Relaxed point defects in Sr2LaMoO5N (Cmc21)

Each is one defect in a periodic cell, named by the atoms that it adds and removes. Nearby atoms may have rearranged, and its site needn't be the most stable one. Unless it was free, the lattice is the bulk crystal's, which may come from another functional.

O in place of one N atom (La6Mo6N5O31Sr12, charge +1), loosely relaxed in r2SCAN:
60
Lattice="-4.7848 6.1056 -5.8378 -4.7848 -6.1056 -5.8378 -9.5695 0 5.8378" pbc="T T T"
O -11.003 -0.059 -8.676
O -8.128 -0.073 -8.69
Sr -6.631 1.194 -7.275
La -9.569 -1.112 -7.167
Sr -12.51 1.186 -7.243
O -17.712 0.08 -5.772
O -10.999 0.101 -5.759
O -8.133 0.112 -5.777
O -4.784 -2.594 -5.67
O -9.567 3.533 -5.729
O -10.993 -2.993 -5.46
O -8.134 -2.99 -5.463
O -6.221 3.105 -5.459
N -14.349 0.712 -5.063
N -4.791 0.691 -5.049
Mo -9.564 -3.745 -4.621
Mo -14.353 2.385 -4.606
Mo -4.789 2.371 -4.603
Sr -16.241 -1.231 -4.361
Sr -6.693 -1.201 -4.429
La -4.776 -5.003 -4.284
Sr -12.457 -1.233 -4.347
Sr -7.659 4.902 -4.32
La -9.562 1.086 -4.216
O -9.552 -3.567 -2.787
O -10.98 -0.119 -2.839
O -8.094 -0.132 -2.84
O -14.369 2.577 -2.769
O -4.786 2.568 -2.768
O -10.995 2.979 -2.567
O -8.149 2.981 -2.564
O -15.772 -3.123 -2.543
O -12.919 -3.123 -2.537
O -6.197 -3.077 -2.45
O -3.388 -3.077 -2.464
N -9.577 5.387 -2.157
N -14.341 -0.72 -2.124
O -4.791 -0.66 -2.147
Mo -14.344 -2.394 -1.676
Mo -4.79 -2.36 -1.661
Mo -9.576 3.716 -1.694
Sr -12.457 1.226 -1.455
Sr -11.461 -4.891 -1.437
Sr -6.69 1.266 -1.431
Sr -2.885 1.256 -1.439
La -9.552 -1.142 -1.313
La -14.364 4.956 -1.336
O -10.994 0.108 0.058
O -8.129 0.11 0.073
O -1.439 0.09 0.065
O -9.565 3.521 0.139
O -11.001 -2.991 0.372
O -8.136 -2.986 0.377
O -12.93 3.101 0.377
N -4.779 0.694 0.721
Sr -12.445 -1.193 1.397
Sr -6.699 -1.198 1.516
La -9.579 1.121 1.596
O -11.044 -0.121 2.987
O -8.159 -0.098 2.998

O in place of one N atom (La6Mo6N5O31Sr12, charge -1, atomic moments summing to 1.8 μB), loosely relaxed in r2SCAN:
60
Lattice="-4.7848 6.1056 -5.8378 -4.7848 -6.1056 -5.8378 -9.5695 0 5.8378" pbc="T T T"
La -9.574 1.17 -9.987
O -8.131 -0.168 -8.653
O -11.004 -0.166 -8.65
Sr -12.379 1.304 -7.32
Sr -6.749 1.292 -7.311
La -9.56 -1.142 -7.138
O -17.683 0.126 -5.756
O -10.997 0.129 -5.755
O -4.781 -2.532 -5.731
O -8.124 0.11 -5.747
O -9.57 3.511 -5.57
O -11.013 -2.986 -5.46
O -8.163 -2.979 -5.483
O -6.196 3.133 -5.466
N -14.354 0.723 -5.075
N -4.773 0.717 -5.073
Mo -9.578 -3.716 -4.609
Mo -14.356 2.392 -4.611
Mo -4.773 2.384 -4.608
Sr -16.245 -1.208 -4.357
Sr -12.472 -1.192 -4.374
Sr -6.639 -1.25 -4.323
Sr -7.682 4.87 -4.346
La -9.554 1.137 -4.241
O -9.57 -3.524 -2.772
O -6.125 -3.229 -2.753
O -11.012 -0.101 -2.836
O -8.131 -0.119 -2.833
O -14.354 2.579 -2.775
O -4.782 2.569 -2.771
O -3.45 -3.243 -2.736
O -15.784 -3.138 -2.563
O -12.922 -3.118 -2.567
O -11 2.975 -2.514
O -8.132 2.966 -2.519
N -14.361 -0.708 -2.205
O -4.788 -0.586 -2.188
N -9.563 5.383 -2.14
Mo -14.356 -2.374 -1.719
Mo -9.562 3.713 -1.672
Mo -4.787 -2.38 -1.611
Sr -11.447 -4.883 -1.435
Sr -12.488 1.199 -1.427
Sr -6.639 1.176 -1.449
Sr -2.926 1.188 -1.446
La -9.578 -1.113 -1.316
La -14.35 5.019 -1.263
O -11.02 0.088 0.09
O -8.13 0.102 0.082
O -1.458 0.117 0.085
O -9.565 3.535 0.166
O -10.989 -2.974 0.354
O -8.141 -2.97 0.378
O -12.912 3.121 0.369
N -4.795 0.716 0.773
Sr -12.499 -1.268 1.537
Sr -6.66 -1.239 1.495
La -9.576 1.102 1.607
O -11.002 -0.118 3.008
O -8.132 -0.1 3.005

O in place of one N atom (La12Mo12N11O61Sr24, atomic moments summing to 0.9 μB), relaxed in r2SCAN:
120
Lattice="0 12.2112 0 4.7848 6.1056 -11.6756 -9.5695 0 -11.6756" pbc="T T T"
O -4.771 9.64 -23.215
N -4.773 12.907 -22.56
Mo -4.777 14.584 -22.111
La -4.777 7.237 -21.738
O -3.345 5.973 -20.349
O -4.777 14.775 -20.276
O -3.409 9.019 -20.02
O -4.983 11.579 -19.621
Mo -4.826 9.808 -19.169
Sr -1.893 7.32 -18.945
Sr -2.92 13.417 -18.946
La -4.782 4.975 -18.828
O -6.212 6.233 -17.441
O -3.347 6.201 -17.428
O -1.437 12.32 -17.436
O 0.006 15.731 -17.362
O -4.696 9.651 -17.336
O -1.414 9.23 -17.139
O -6.208 15.332 -17.14
O -3.351 15.324 -17.141
N 0.007 6.816 -16.736
N -4.778 12.919 -16.748
Mo 0.009 8.488 -16.277
Mo -4.781 14.591 -16.284
Sr -7.677 4.899 -16.047
Sr -1.879 4.883 -16.032
Sr -6.661 10.99 -16.028
Sr -2.882 10.985 -16.012
La -4.772 7.238 -15.914
La 0.01 13.34 -15.914
O -6.209 6.003 -14.52
O -3.342 5.999 -14.513
O -8.125 12.104 -14.519
O -1.419 12.118 -14.513
O 1.444 12.107 -14.522
O 0.004 8.685 -14.442
O -4.779 14.785 -14.448
O -8.131 2.989 -14.231
O -6.209 9.088 -14.22
O -3.35 9.088 -14.212
O -1.427 15.198 -14.219
O 1.432 15.198 -14.221
N 0.003 5.394 -13.819
N -4.779 11.494 -13.815
Mo -4.782 9.821 -13.356
Mo 0.002 15.933 -13.36
Sr -7.68 7.321 -13.119
Sr -1.88 7.327 -13.107
Sr 1.893 7.328 -13.109
Sr -6.664 13.429 -13.115
Sr -2.896 13.429 -13.113
Sr 2.904 13.436 -13.121
La -4.778 4.974 -13.001
La 0.008 11.09 -12.994
O -6.232 6.185 -11.596
O -3.359 6.215 -11.596
O 3.355 6.205 -11.6
O -8.121 12.309 -11.604
O -1.438 12.311 -11.598
O 1.432 12.334 -11.606
O -4.787 9.619 -11.521
O -0.001 15.743 -11.524
O -6.212 3.112 -11.305
O -3.351 3.118 -11.3
O -8.13 9.207 -11.292
O -1.429 9.229 -11.304
O 1.426 9.238 -11.313
O 3.366 15.319 -11.295
N 0.003 6.826 -10.902
N -4.777 12.921 -10.898
Mo -4.78 2.382 -10.442
Mo 0.003 8.5 -10.447
Sr -7.683 4.852 -10.213
Sr -1.888 4.893 -10.194
Sr 1.891 4.887 -10.194
Sr -6.669 10.985 -10.191
Sr -2.903 10.986 -10.195
Sr 2.897 11.008 -10.204
La -4.807 7.211 -10.071
La -0.011 13.344 -10.079
O -6.265 5.971 -8.675
O -3.367 6 -8.68
O 3.355 5.993 -8.676
O -1.446 12.112 -8.68
O 1.416 12.109 -8.686
O -4.791 2.58 -8.607
O 0.005 8.695 -8.61
O 3.408 9.082 -8.535
O -1.435 2.994 -8.384
O -6.216 9.068 -8.376
O -3.358 9.08 -8.387
O 1.424 15.201 -8.39
N 0 5.401 -7.986
N -4.789 11.483 -7.983
Mo -0.002 3.728 -7.529
Mo -4.786 9.812 -7.523
Sr -1.88 7.323 -7.278
Sr 1.915 7.359 -7.301
Sr -2.907 13.431 -7.275
Sr 2.885 13.433 -7.278
La -4.791 4.983 -7.151
La -0.009 11.088 -7.16
O -3.346 6.208 -5.763
O -1.436 12.321 -5.761
O 1.436 12.307 -5.76
O 0.006 3.531 -5.694
O -3.349 3.121 -5.464
O -1.416 9.229 -5.471
O 1.448 9.23 -5.471
N 0.009 6.822 -5.07
Mo 0.014 8.494 -4.614
Sr -1.876 4.886 -4.36
Sr -2.894 10.992 -4.355
La 0.006 13.336 -4.238
O 0.012 8.683 -2.777
O -1.427 12.109 -2.842
O -1.421 2.986 -2.553
N 0.007 5.398 -2.152
Mo 0.009 3.724 -1.697
La 0.008 11.086 -1.316
